Relaxed point defects in GeHfO4 (I41/a)

Each is one defect in a periodic cell, named by the atoms that it adds and removes. Nearby atoms may have rearranged, and its site needn't be the most stable one. Unless it was free, the lattice is the bulk crystal's, which may come from another functional.

One interstitial H atom (Ge10HHf10O40, net moment 1 μB), relaxed in r2SCAN with the lattice free:
61
Lattice="-7.3058 2.5078 -5.259 -2.3841 -7.3264 -5.2389 -9.858 19.6392 10.4846" pbc="T T T"
Hf -7.123 -4.901 -7.892
Ge -9.763 -2.219 -7.798
O -6.472 -3.703 -6.125
O -8.141 -1.069 -6.121
O -11.332 1.276 -6.086
Ge -7.284 -2.374 -5.258
Hf -9.742 0.116 -5.249
O -3.737 -3.235 -4.397
O -5.991 -1.537 -4.4
O -8.597 1.711 -4.388
O -10.884 3.386 -4.356
O -3.735 -0.783 -3.472
O -5.974 0.877 -3.462
O -8.693 4.173 -3.475
O -10.922 5.857 -3.501
Hf -4.895 -2.352 -2.607
Hf -9.774 2.559 -2.633
Ge -12.186 5.009 -2.597
Hf -14.65 7.475 -2.643
Ge -17.083 9.926 -2.621
H -7.137 2.717 -2.363
O -6.495 3.259 -1.869
O -8.221 6.529 -1.796
O -11.402 8.569 -1.759
O -1.542 -1.261 -1.74
O -3.233 1.325 -1.744
O -10.636 6.271 -0.863
O -13.817 8.602 -0.878
O -15.51 11.227 -0.864
O -5.709 1.293 -0.812
O -8.891 3.632 -0.848
Hf -2.446 2.471 0.03
Ge -9.751 4.966 -0.04
Ge -14.677 9.898 -0.024
Ge -9.798 9.859 0.033
Hf -12.224 12.277 0.048
Hf -17.103 12.364 -0.005
O -6.226 4.106 0.795
O -8.453 5.804 0.829
O -15.943 13.947 0.842
O -18.218 15.634 0.816
O -11.091 9.017 0.894
O -13.38 10.732 0.863
O -6.207 6.552 1.747
O -8.477 8.251 1.765
O -11.108 11.486 1.783
O -13.358 13.178 1.773
Ge -4.911 7.374 2.633
O -10.68 13.651 3.448
O -5.775 8.697 3.458
O -8.96 11.017 3.49
O -13.866 15.927 3.458
O -15.546 18.561 3.472
O -11.385 10.993 4.403
O -13.077 13.676 4.406
Ge -12.238 12.331 5.209
Hf -9.857 14.759 5.26
O -8.686 13.902 7.007
O -10.944 15.637 6.966
Hf -9.836 17.184 7.862
Ge -12.264 19.648 7.874
